Relaxed structures: amorphous SiO2/HfO2 with an oxide layer of 50% Mo and 50% Pa

Each slab has the added oxide between SiO2 below and HfO2 above. Learned potentials melted, quenched and relaxed it. DFT then relaxed only its middle, for up to 12 steps.

A slab (Hf24Mo4O118Pa4Si24), relaxed in r2SCAN:
174
Lattice="10.5 0 0 0 10.5 0 0 0 30" pbc="T T F"
O 2.688 8.373 5.117
O 8.114 7.74 5.214
O 5.634 8.903 5.157
O 8.917 5.226 5.449
O 0.233 7.231 5.438
O 9.83 2.774 5.661
O 2.514 5.866 5.787
Si 4.132 8.754 5.819
O 1.936 1.716 5.937
O 7.098 3.295 5.865
Si 9.237 6.753 5.877
Si 1.753 7.309 5.964
Si 7.04 8.724 5.961
O 4.581 2.198 6.127
O 4.945 4.82 6.107
Si 8.638 3.799 6.162
O 7.721 10.191 6.18
O 3.812 10.216 6.427
O 10.269 0.332 6.533
Si 0.407 1.832 6.489
Si 5.612 3.394 6.531
Si 3.354 1.25 6.638
Si 3.883 5.871 6.682
O 4.424 7.41 6.707
Si 8.854 0.055 7.293
O 9.16 6.843 7.5
O 6.888 8.104 7.482
O 1.863 7.658 7.584
O 8.757 3.938 7.789
O 0.353 2.418 8.027
O 8.46 1.379 8.143
O 5.71 3.415 8.135
O 3.043 1.366 8.207
O 3.432 5.638 8.237
O 9.001 9.326 8.337
Si 8.254 7.881 8.354
Si 9.342 2.672 8.62
Si 2.546 6.866 8.862
Si 3.722 0.858 9.581
Si 5.39 3.404 9.709
O 3.366 7.925 9.712
O 4.809 10.094 9.685
O 1.489 6.153 9.801
O 7.856 7.405 9.844
O 4.451 2.16 10.115
O 9.425 2.934 10.212
O 2.636 0.013 10.497
O 6.775 3.376 10.605
Si 3.696 9.231 10.564
O 4.773 4.583 10.722
O 10.223 7.663 10.883
Si 0.724 6.355 11.178
Si 8.636 7.768 11.201
O 0.135 4.898 11.44
Si 9.816 3.531 11.677
Si 5.899 4.079 11.844
O 8.32 9.242 11.799
O 3.928 8.706 12.065
O 8.548 6.729 12.43
O 0.154 2.409 12.471
O 1.422 6.946 12.499
O 5.466 2.802 12.742
O 8.644 4.045 12.685
O 6.461 5.273 12.75
O 0.727 10.363 12.939
Si 7.579 9.576 13.247
Si 7.994 5.428 13.261
O 6.316 8.537 13.277
O 7.038 0.578 13.417
O 4.369 0.305 13.593
Si 0.44 1.338 13.647
Pa 0.328 8.462 13.596
Mo 4.537 8.253 13.801
O 4.5 6.596 13.876
Mo 5.444 1.525 14.112
O 8.72 9.144 14.335
O 1.766 1.742 14.471
O 2.5 8.29 14.479
O 9.702 1.084 14.65
O 8.249 5.805 14.789
O 4.147 2.657 14.931
O 6.912 3.085 14.938
O 0.204 6.962 15.2
O 4.906 8.772 15.507
Si 2.752 2.251 15.634
O 9.52 3.477 15.625
O 0.566 9.341 15.645
O 5.745 0.804 15.813
O 2.683 6.09 16.247
Mo 1.878 7.615 16.166
Mo 7.991 3.276 16.272
Pa 9.433 10.412 16.435
O 2.129 3.42 16.531
Hf 9.086 6.417 16.558
O 3.154 1.044 16.722
O 8.373 8.282 17.032
Hf 4.639 10.135 16.981
O 7.919 1.593 17.081
O 7.646 4.911 17.135
O 3.013 8.71 17.098
O 0.296 1.084 17.231
O 0.02 5.22 17.325
O 0.921 7.478 17.779
Pa 1.836 4.838 18.137
O 6.113 10.077 18.441
Pa 1.993 1.397 18.821
O 0.742 3.08 18.799
O 3.304 3.216 18.861
O 6.123 3.159 18.867
O 6.169 6.639 18.873
O 8.716 6.578 18.869
O 3.569 10.142 18.917
O 8.685 10.212 18.893
O 8.617 3.185 19.018
O 3.221 6.612 18.988
Hf 7.419 8.325 19.037
O 0.975 10.013 18.987
Hf 7.399 1.48 19.195
Hf 2.257 8.421 19.188
Hf 7.285 4.88 19.258
O 0.624 5.09 20.172
Hf 4.637 3.199 20.413
Hf 10.025 3.21 20.427
Hf 4.695 6.571 20.415
Hf 10.02 10.116 20.44
Hf 9.93 6.625 20.498
O 0.667 8.194 20.52
O 5.926 8.461 20.524
Hf 4.838 10.144 20.503
O 5.923 1.322 20.572
O 0.59 1.399 20.591
O 5.894 4.894 20.706
O 3.366 1.418 20.835
O 8.593 8.406 20.804
O 8.609 1.385 20.878
O 3.446 4.873 20.948
O 8.616 4.91 20.923
O 3.392 8.429 20.899
O 9.763 3.143 22.554
O 4.512 3.151 22.552
O 4.518 6.643 22.552
O 9.767 6.646 22.551
O 4.517 10.141 22.555
O 9.766 10.143 22.554
O 1.987 3.144 22.749
O 7.237 3.145 22.748
O 1.993 6.646 22.744
O 1.99 10.145 22.749
O 7.24 10.143 22.745
O 7.242 6.646 22.751
Hf 3.103 1.395 23.038
Hf 8.354 1.395 23.038
Hf 3.106 4.895 23.036
Hf 8.354 4.895 23.037
Hf 3.11 8.396 23.038
Hf 8.359 8.395 23.039
Hf 0.517 3.143 24.138
Hf 5.767 3.145 24.135
Hf 0.524 6.644 24.133
Hf 5.771 6.644 24.138
Hf 0.521 10.142 24.137
Hf 5.774 10.143 24.136
O 4.477 1.4 24.507
O 9.726 1.395 24.511
O 4.474 4.898 24.512
O 9.727 4.897 24.508
O 4.482 8.394 24.512
O 9.733 8.396 24.511
O 1.667 1.393 24.565
O 6.917 1.393 24.561
O 1.668 4.895 24.559
O 6.916 4.893 24.562
O 1.674 8.393 24.561
O 6.923 8.396 24.563

A slab (Hf24Mo4O118Pa4Si24), relaxed in r2SCAN:
174
Lattice="10.5 0 0 0 10.5 0 0 0 31" pbc="T T F"
O 8.064 9.692 5.493
O 6.904 7.275 5.734
O 8.141 2.042 5.934
O 1.685 6.778 6.004
O 9.667 7.594 6.008
O 1.143 9.414 5.998
O 4.306 6.373 6.13
Si 8.178 8.204 6.198
O 1.596 1.596 6.311
O 2.412 4.269 6.372
Si 8.206 0.493 6.487
Si 0.683 7.931 6.532
O 10.346 3.455 6.686
Si 2.838 5.842 6.657
Si 5.647 7.048 6.786
Si 0.858 0.258 6.88
Si 1.409 3.101 6.945
O 9.749 0.4 7.002
Si 8.802 3.103 7.011
O 8.108 4.556 7.186
O 5.395 8.51 7.516
O 6.993 0.261 7.582
O 7.948 8.412 7.819
O 6.148 6.028 7.934
O 0.767 7.976 8.162
O 2.857 6.079 8.251
Si 6.639 9.309 8.251
O 8.52 2.298 8.407
O 1.36 10.481 8.402
O 1.627 2.932 8.532
Si 7.375 5.182 8.503
Si 0.899 9.18 9.253
O 6.852 3.969 9.437
O 8.404 5.938 9.513
Si 7.469 2.506 9.643
Si 2.989 6.972 9.661
O 6.155 9.551 9.729
O 2.323 8.458 9.808
Si 0.852 2.928 9.982
O 10.28 4.164 10.036
O 6.119 1.708 10.063
O 4.553 7.139 10.123
O 0.105 1.504 10.282
O 0.007 9.449 10.508
Si 9.33 5.316 10.702
O 2.264 6.069 10.838
O 8.301 10.31 10.855
O 8.366 2.395 11.005
Si 9.833 0.313 11.081
O 1.93 3.187 11.144
Si 6.854 9.692 11.179
O 10.214 6.551 11.252
Si 5.641 1.709 11.639
Si 5.161 7.457 11.607
O 6.642 8.17 11.705
O 4.063 1.847 11.776
Si 1.178 6.559 11.927
O 8.491 4.711 11.989
O 6.114 0.246 12.17
Si 2.835 2.716 12.389
Si 7.995 3.211 12.371
O 5.201 6.081 12.426
O 4.165 8.509 12.363
O 6.378 2.932 12.489
O 1.58 7.996 12.552
O 10.072 0.448 12.661
O 1.911 1.765 13.336
O 3.427 3.918 13.274
O 1.058 5.57 13.253
Si 2.948 8.28 13.392
O 8.764 2.515 13.621
Si 9.518 1.118 14.021
O 2.71 9.662 14.233
Pa 4.692 5.288 14.304
O 3.248 7.023 14.361
O 6.693 5.274 14.59
O 8.468 0.011 14.665
O 7.874 7.74 14.835
Mo 2.279 0.792 14.941
Mo 0.584 6.14 14.976
O 0.183 1.255 15.127
O 0.274 7.802 15.095
O 3.712 1.607 15.233
O 9.538 5.345 15.255
Mo 8.17 9.11 15.86
Hf 7.747 5.842 16.243
O 3.948 4.77 16.262
O 1.561 5.683 16.386
O 6.622 9.496 16.599
O 1.865 0.383 16.654
O 1.087 3.112 16.886
O 5.965 6.748 16.868
O 6.717 4.224 16.95
O 8.576 7.577 17.15
O 9.525 9.759 17.067
O 8.647 1.89 17.319
Mo 2.3 4.197 17.64
Pa 0.06 1.171 17.671
O 3.838 8.473 17.829
Hf 5.126 5.217 17.957
O 3.557 3.13 18.051
O 8.79 5.039 18.093
Hf 5.765 8.418 18.212
Hf 7.789 3.287 18.437
O 3.221 5.828 18.515
Hf 2.391 7.697 18.848
Hf 9.518 8.359 18.805
O 1.007 9.236 18.769
O 0.44 6.804 18.898
O 5.887 3.854 19.235
O 7.523 8.963 19.214
O 1.28 1.497 19.343
O 1.375 4.28 19.258
O 5.826 6.682 19.408
O 9.613 3.071 19.551
O 5.351 10.008 19.6
Hf 9.918 5.283 19.785
O 9.495 10.295 19.84
O 7.326 2.065 20.138
O 8.733 6.991 20.257
O 2.919 8.521 20.582
O 3.581 3.295 20.807
Pa 7.471 10.405 20.827
Hf 1.703 2.888 20.868
Pa 1.058 10.074 20.896
Hf 5.46 3.064 20.997
O 8.153 4.683 20.972
Hf 6.919 6.437 21.125
O 2.875 0.689 21.179
Hf 4.321 9.825 21.235
Hf 8.986 2.882 21.487
O 0.243 4.312 21.568
O 5.552 1.056 21.724
O 0.327 1.564 21.724
O 5.712 4.878 21.75
O 5.898 8.327 21.694
O 0.281 8.419 21.657
O 8.451 1.054 22.105
O 1.805 2.981 23.339
O 7.06 2.977 23.348
O 1.809 6.476 23.339
O 7.06 6.471 23.344
O 1.805 9.974 23.339
O 7.054 9.98 23.346
O 4.53 2.977 23.533
O 9.781 2.981 23.544
O 4.533 6.477 23.541
O 9.781 6.48 23.536
O 4.529 9.979 23.541
O 9.774 9.977 23.531
Hf 0.39 1.227 23.819
Hf 5.645 1.229 23.831
Hf 0.396 4.731 23.825
Hf 5.647 4.726 23.827
Hf 0.394 8.23 23.821
Hf 5.643 8.228 23.827
Hf 3.057 2.976 24.923
Hf 8.308 2.978 24.934
Hf 3.057 6.476 24.927
Hf 8.31 6.477 24.929
Hf 3.054 9.977 24.926
Hf 8.308 9.976 24.928
O 1.758 1.227 25.292
O 7.011 1.231 25.307
O 9.453 1.223 25.347
O 1.759 4.732 25.302
O 4.201 4.723 25.346
O 7.011 4.727 25.305
O 1.761 8.229 25.296
O 7.014 8.227 25.298
O 9.456 8.23 25.349
O 4.199 1.231 25.352
O 9.455 4.732 25.352
O 4.203 8.226 25.352

A slab (Hf24Mo4O118Pa4Si24), relaxed in r2SCAN:
174
Lattice="10.5 0 0 0 10.5 0 0 0 30" pbc="T T F"
O 3.106 8.949 5.018
O 0.48 10.253 5.048
O 5.95 8.423 5.17
O 4.925 0.256 5.499
O 8.492 9.428 5.606
O 8.967 1.576 5.748
Si 4.584 9.181 5.696
Si 1.683 9.349 5.742
O 7.892 6.78 5.845
Si 9.61 0.079 5.926
Si 7.364 8.308 6.014
O 0.907 7.991 6.135
O 6.48 2.259 6.262
O 8.209 4.13 6.438
O 10.202 5.732 6.557
Si 5.309 1.259 6.703
Si 8.014 2.541 6.67
Si 8.597 5.654 6.788
O 3.987 2.076 7.072
O 2.145 10.183 7.053
Si 0.682 6.831 7.213
O 4.511 8.769 7.29
O 10.131 0.107 7.483
O 2.105 6.207 7.585
O 7.072 8.589 7.597
Si 1.116 0.447 8.047
O 5.833 0.377 7.966
O 1.533 2.036 8.032
O 8.243 2.182 8.242
Si 5.747 9.278 8.236
Si 3.064 2.583 8.27
O 3.358 4.165 8.337
O 8.265 6.064 8.338
O 0.012 7.313 8.618
Si 2.675 5.5 8.905
Si 9.262 6.73 9.418
O 1.275 10.358 9.511
O 3.423 2.032 9.743
O 3.583 6.619 9.686
Si 7.911 1.983 9.815
O 5.658 8.996 9.799
O 1.576 5.055 10.043
O 6.359 1.759 10.217
O 8.606 7.926 10.277
O 8.204 3.46 10.39
O 9.605 5.572 10.519
O 8.725 0.799 10.611
Si 1.569 9.971 11.04
Si 3.233 7.281 11.15
O 2.087 8.435 11.06
Si 3.109 2.084 11.334
Si 8.386 4.767 11.252
O 7.252 5.939 11.361
Si 5.608 9.047 11.418
O 2.536 0.608 11.685
Si 1.759 4.857 11.666
Si 7.959 7.388 11.665
Si 5.876 1.586 11.763
O 2.136 3.294 11.818
O 4.468 8.013 11.843
O 0.189 10.038 11.848
O 5.471 0.038 11.959
O 4.521 2.397 12.046
Si 9.405 0.466 12.097
O 2.826 6.012 12.082
O 6.915 8.463 12.143
O 9.69 1.965 12.67
O 7.025 2.124 12.76
O 8.562 4.303 12.797
O 0.554 5.179 12.751
O 9.141 7.208 12.774
Si 8.423 2.758 13.313
O 8.636 10.208 13.303
Mo 10.164 6.253 14.009
O 3.461 9.473 14.151
O 6.283 9.738 14.627
O 1.04 7.016 14.735
O 4.079 3.023 14.849
O 8.443 2.674 14.9
Hf 8.286 9.551 15.139
O 9.465 5.204 15.187
O 8.979 7.676 15.343
Mo 4.658 9.336 15.324
O 5.049 7.572 15.378
O 9.762 0.377 15.969
O 2.006 1.19 15.962
O 4.505 0.543 16.285
Mo 4.463 2.367 16.346
O 6.19 2.684 16.634
O 6.715 5.519 16.578
O 7.433 0.002 16.781
Pa 8.322 1.996 16.892
Hf 8.472 6.298 16.914
O 0.899 9.222 16.878
O 3.491 6.055 16.956
Pa 1.924 7.317 17.05
Mo 0.91 0.56 17.064
O 3.671 8.797 17.088
Hf 5.389 6.778 17.247
O 0.102 6.082 17.369
O 7.245 7.881 17.362
O 3.453 3.189 17.605
O 0.009 2.057 17.74
O 8.514 3.992 17.766
O 2.043 0.434 18.738
O 8.116 1.183 18.897
Pa 0.083 4.519 18.995
O 5.241 8.126 18.952
O 2.004 8.185 19.005
Pa 7.167 9.513 18.952
O 5.292 0.237 19.134
O 2.027 5.634 19.079
O 5.396 5.585 19.087
O 8.646 6.034 19.103
O 5.509 3.142 19.277
O 9.002 8.838 19.287
Hf 3.627 9.421 19.286
Hf 3.644 4.144 19.487
Hf 7.189 4.267 19.635
O 1.609 3.183 19.673
O 9.232 3.448 20.173
Hf 1.943 1.432 20.613
Hf 5.426 1.631 20.666
Hf 5.371 6.903 20.705
Hf 1.859 6.996 20.724
Hf 9.019 7.287 20.731
Hf 8.75 1.582 20.77
O 7.075 8.066 20.762
O 3.661 2.674 20.877
O 3.657 8.074 20.895
O 3.521 0.169 21.036
O 0.125 5.59 20.97
O 7.147 0.252 21.119
O 0.096 0.745 21.069
O 7.08 2.799 21.081
O 3.663 5.473 21.129
O 0.267 8.112 21.097
O 7.019 5.51 21.176
O 1.86 1.417 22.8
O 5.361 1.417 22.803
O 8.861 1.418 22.803
O 1.862 6.669 22.809
O 5.361 6.665 22.806
O 8.865 6.669 22.806
O 1.865 4.141 22.998
O 5.364 4.138 23
O 8.864 4.142 23.003
O 1.864 9.39 23.001
O 5.365 9.388 22.997
O 8.863 9.39 23
Hf 0.113 0.005 23.284
Hf 3.615 0.003 23.283
Hf 7.115 0.005 23.286
Hf 0.114 5.257 23.291
Hf 3.615 5.255 23.288
Hf 7.114 5.254 23.288
Hf 1.864 2.666 24.386
Hf 5.363 2.666 24.389
Hf 8.864 2.666 24.389
Hf 1.863 7.919 24.393
Hf 5.363 7.917 24.39
Hf 8.863 7.918 24.39
O 0.113 1.371 24.756
O 3.613 1.371 24.754
O 7.114 1.37 24.76
O 0.116 3.812 24.813
O 3.613 3.812 24.813
O 7.112 3.812 24.815
O 0.113 6.623 24.764
O 3.615 6.622 24.762
O 7.114 6.622 24.759
O 0.113 9.065 24.813
O 3.615 9.064 24.814
O 7.112 9.063 24.814

A slab (Hf24Mo4O118Pa4Si24), relaxed in r2SCAN:
174
Lattice="10.5 0 0 0 10.5 0 0 0 30" pbc="T T F"
O 5.563 3.87 5.039
O 8.309 4.967 5.053
O 2.836 3.386 5.273
O 0.028 6.51 5.313
O 0.514 9.245 5.428
O 0.252 3.848 5.537
O 1.137 1.319 5.731
Si 7.028 4.199 5.741
Si 9.777 5.136 5.775
O 6.629 0.207 5.934
O 7.637 2.713 5.949
Si 4.324 3.213 5.915
O 9.182 0.542 5.952
O 4.456 1.588 6.044
Si 1.472 2.885 6.01
Si 0.607 7.782 6.143
O 4.326 9.26 6.093
Si 0.201 0.11 6.264
Si 7.81 1.194 6.449
Si 5.103 0.162 6.485
O 2.194 7.564 6.461
O 6.644 5.121 7.036
Si 3.623 8.075 7.032
O 4.559 6.758 7.245
O 4.365 4.037 7.338
O 9.522 5.233 7.362
O 10.154 7.907 7.466
O 1.792 2.909 7.601
Si 5.218 5.362 7.804
O 0.399 10.289 7.885
O 5.194 0.178 8.093
O 7.838 1.337 8.051
O 3.38 8.829 8.457
Si 10.381 8.952 8.698
O 2.063 5.558 8.788
Si 1.794 3.911 8.879
Si 9.73 5.022 8.952
O 0.218 3.781 9.272
Si 4.146 10.014 9.258
O 8.264 4.606 9.447
O 5.423 5.465 9.396
O 1.142 8.33 9.488
Si 7.727 1.09 9.632
O 9.104 8.926 9.633
Si 1.444 6.762 9.784
O 3.231 0.704 9.865
O 10.385 6.206 9.892
O 2.785 3.305 9.982
O 7.003 10.2 10.09
O 9.246 1.071 10.205
O 7.076 7.366 10.189
O 7.001 2.404 10.3
Si 7.771 8.809 10.539
O 4.54 9.057 10.546
Si 7.819 3.743 10.729
Si 6.137 6.131 10.697
Si 2.671 1.907 10.824
O 2.58 6.979 10.933
O 1.07 1.759 11.125
Si 9.994 1.849 11.405
O 6.884 4.858 11.507
Si 3.852 7.878 11.459
O 9.147 3.271 11.556
O 5.023 6.749 11.693
O 8 8.834 12.127
O 3.495 2.053 12.185
O 9.733 1.085 12.812
O 3.437 8.6 12.851
O 1.667 3.861 13.545
O 7.535 6.591 13.503
O 5.809 8.878 13.786
Hf 3.458 3.108 13.877
O 5.434 3.867 13.871
Mo 7.508 8.298 13.948
O 7.695 2.219 14.1
O 9.246 4.556 14.082
Si 4.221 8.643 14.28
Pa 7.253 4.417 14.407
O 8.84 9.62 14.392
Mo 8.941 0.976 14.495
Hf 0.566 4.707 14.859
O 4.078 7.142 14.862
O 1.506 6.405 15.157
O 3.032 1.909 15.29
O 3.928 9.774 15.337
O 10.193 1.622 15.411
O 3.428 4.647 15.471
Si 3.029 6.23 15.681
O 7.472 7.939 15.681
O 7.747 0.673 16.222
O 6.266 5.235 16.305
O 8.977 5.825 16.421
O 5.527 2.193 16.569
O 8.102 3.245 16.744
O 0.378 3.999 16.733
O 1.651 10.248 16.895
Pa 3.27 0.614 16.959
O 3.239 6.346 17.278
Pa 4.742 4.149 17.382
O 5.436 7.921 17.422
Mo 9.231 4.398 17.475
Hf 7.112 7.006 17.475
Mo 6.99 1.44 17.63
O 3.276 2.967 18.113
O 6.037 0.182 18.416
O 8.301 8.285 18.447
O 8.157 5.493 18.708
Hf 3.956 7.603 18.745
O 8.392 1.328 18.834
O 6.204 3.025 18.781
O 3.67 9.652 18.81
O 5.381 5.698 18.934
O 1.802 1.073 19.206
O 9.857 3.846 19.157
O 1.944 4.963 19.356
O 1.872 7.965 19.541
Pa 1.603 3.02 19.944
O 5.574 8.13 20.014
Hf 1.999 9.829 20.181
O 4.448 1.362 20.325
Hf 8.83 8.339 20.268
Hf 5.39 10.115 20.392
O 10.184 6.833 20.465
Hf 8.949 5.204 20.621
Hf 5.566 2.896 20.703
O 3.675 6.679 20.733
Hf 8.863 1.022 20.824
Hf 1.691 6.276 20.774
Hf 5.681 6.267 20.853
O 10.41 9.678 20.892
O 0.074 2.013 20.967
O 7.645 6.894 20.95
O 7.476 9.744 21.047
O 3.889 3.978 21.209
O 7.031 4.483 21.193
O 7.18 1.856 21.26
O 0.366 4.562 21.311
O 3.631 9.521 21.29
O 5.47 0.35 22.831
O 1.965 0.352 22.832
O 8.969 0.354 22.832
O 1.974 5.602 22.846
O 5.473 5.601 22.846
O 8.976 5.607 22.852
O 1.969 3.076 23.037
O 5.472 3.075 23.034
O 8.972 3.079 23.04
O 1.974 8.323 23.029
O 5.472 8.32 23.03
O 8.973 8.325 23.038
Hf 0.222 4.193 23.333
Hf 3.722 4.19 23.326
Hf 7.222 4.193 23.331
Hf 0.224 9.441 23.314
Hf 3.723 9.439 23.312
Hf 7.221 9.438 23.316
Hf 1.969 1.6 24.42
Hf 5.47 1.6 24.419
Hf 8.969 1.601 24.421
Hf 1.975 6.856 24.427
Hf 5.473 6.854 24.428
Hf 8.975 6.857 24.434
O 0.217 0.306 24.789
O 3.72 0.307 24.783
O 7.219 0.306 24.788
O 3.72 2.748 24.849
O 0.23 5.56 24.809
O 3.725 5.559 24.8
O 7.223 5.559 24.806
O 0.227 8.004 24.848
O 3.724 8.004 24.848
O 7.221 8.002 24.849
O 0.22 2.747 24.855
O 7.219 2.748 24.853

A slab (Hf24Mo4O118Pa4Si24), relaxed in r2SCAN:
174
Lattice="10.5 0 0 0 10.5 0 0 0 30" pbc="T T F"
O 8.124 0.929 5.073
O 7.974 6.078 5.217
O 0.269 1.223 5.345
O 9.106 3.44 5.274
O 7.489 8.835 5.29
O 5.513 0.102 5.386
Si 9.298 1.867 5.711
Si 7.098 10.354 5.735
O 2.879 0.58 5.885
O 4.642 2.486 5.978
Si 8.251 4.642 5.995
O 5.643 7.14 6.01
Si 7.268 7.373 5.971
O 1.047 9.253 6.15
O 6.774 4.021 6.195
O 4.247 4.987 6.232
Si 1.318 0.357 6.266
Si 4.408 0.924 6.27
O 2.831 7.26 6.329
Si 5.257 3.793 6.664
Si 4.265 6.544 6.652
Si 1.547 7.996 7.056
O 7.22 0.104 7.347
O 9.171 1.807 7.331
O 0.276 7.023 7.338
O 9.016 5.047 7.385
O 8.074 7.434 7.404
O 1.049 0.831 7.802
O 4.71 0.629 7.86
Si 9.333 6.546 7.959
O 5.75 8.758 8.163
O 5.366 3.629 8.277
O 4.401 6.579 8.274
Si 6.03 10.327 8.4
Si 10.263 1.562 8.484
O 2.059 8.61 8.463
O 2.837 3.448 8.837
O 0.321 3.151 8.98
Si 5.054 7.671 9.224
O 1.795 5.763 9.397
Si 4.309 3.711 9.483
O 9.468 6.464 9.528
Si 1.54 4.082 9.554
Si 2.138 7.408 9.728
O 9.789 0.961 9.877
O 6.297 0.074 9.985
O 6.352 7.106 10.005
O 3.693 7.871 10.182
O 9.347 9.026 10.267
O 4.476 5.075 10.415
O 4.286 2.578 10.669
Si 9.762 7.531 10.7
O 0.913 7.633 10.823
Si 9.573 10.415 11.083
O 1.853 3.723 11.162
Si 6.921 7.196 11.523
Si 6.66 10.244 11.549
O 8.531 7.081 11.7
O 8.167 0.232 11.836
Si 3.211 3.097 11.8
O 6.469 8.695 11.949
Si 4.586 5.492 12.005
O 0.303 10.283 12.129
O 6.108 6.015 12.319
O 8.467 3.004 12.429
O 3.577 6.633 12.536
O 5.588 0.484 12.553
O 2.916 1.785 12.734
O 4.047 4.138 12.742
O 2.364 8.831 13.232
Si 0.816 9.379 13.422
O 10.416 8.04 13.512
Mo 4.272 1.042 13.733
O 8.762 5.531 13.716
Si 3.335 7.644 13.784
Mo 8.607 3.785 13.927
O 4.725 8.165 14.407
O 4.923 2.29 14.62
O 10.063 3.273 14.838
O 7.756 8.729 14.789
O 0.677 10.23 14.782
O 3.393 0.057 14.872
O 2.639 6.783 15.027
O 7.199 3.478 15.053
Pa 9.184 7.307 15.139
O 7.196 6.489 15.9
Hf 6.114 8.3 15.864
O 8.782 0.799 16.045
O 10.073 5.795 16.224
O 5.774 10.461 16.162
O 2.043 4.417 16.434
O 4.737 5.613 16.401
Hf 0.187 0.147 16.687
Mo 2.981 5.899 16.651
Pa 7.192 1.566 16.844
Hf 10.278 3.888 16.854
Hf 6.644 4.774 16.875
O 9.785 8.665 16.89
Hf 3.749 10.317 16.917
O 0.747 2.093 17.128
O 3.472 1.71 17.261
O 5.858 2.901 17.335
O 8.394 3.529 17.304
O 4.585 8.434 17.338
O 1.891 9.733 17.472
O 2.142 7.061 17.684
O 7.102 8.494 17.74
Pa 2.479 3.002 18.544
O 9.796 0.224 18.595
O 3.458 5.011 18.572
O 6.83 5.424 18.644
O 0.532 4.298 18.752
Pa 8.931 8.604 18.897
O 7.086 0.202 19.022
O 3.946 10.107 19.033
Hf 2.347 8.463 19.25
Hf 5.647 8.797 19.226
O 9.379 6.63 19.556
O 0.428 8.864 19.688
O 4.018 2.528 19.861
O 4.201 7.562 19.904
O 1.718 1.525 19.959
O 7.065 7.756 20.227
O 1.843 6.809 20.331
Hf 0.318 5.42 20.425
Hf 0.215 0.281 20.464
Hf 3.694 5.67 20.499
Hf 7.402 5.785 20.486
O 9.003 1.734 20.622
Hf 3.725 0.775 20.653
Mo 7.425 0.94 20.706
O 6.35 2.234 20.751
O 2.102 4.401 21.017
O 5.556 5 21.029
O 2.197 9.828 21.035
O 8.896 9.76 21.031
O 5.559 10.08 21.017
O 9.019 4.636 21.084
O 0.303 0.549 22.69
O 3.803 0.556 22.686
O 7.303 0.556 22.689
O 0.307 5.798 22.694
O 3.804 5.807 22.691
O 7.303 5.808 22.694
O 0.305 3.273 22.884
O 3.804 3.281 22.887
O 7.307 3.282 22.882
O 0.303 8.522 22.875
O 3.804 8.529 22.889
O 7.303 8.53 22.887
Hf 2.054 4.394 23.176
Hf 5.555 4.398 23.172
Hf 9.057 4.396 23.175
Hf 2.053 9.643 23.168
Hf 5.553 9.646 23.174
Hf 9.054 9.645 23.169
Hf 0.303 1.805 24.275
Hf 3.803 1.808 24.272
Hf 7.304 1.812 24.271
Hf 0.304 7.06 24.273
Hf 3.803 7.058 24.278
Hf 7.303 7.061 24.278
O 2.052 0.513 24.64
O 5.551 0.518 24.643
O 9.053 0.515 24.642
O 2.056 5.765 24.648
O 5.552 5.767 24.646
O 9.054 5.767 24.647
O 2.052 2.955 24.704
O 5.556 2.958 24.697
O 9.054 2.957 24.701
O 2.049 8.207 24.699
O 5.554 8.209 24.706
O 9.057 8.21 24.698
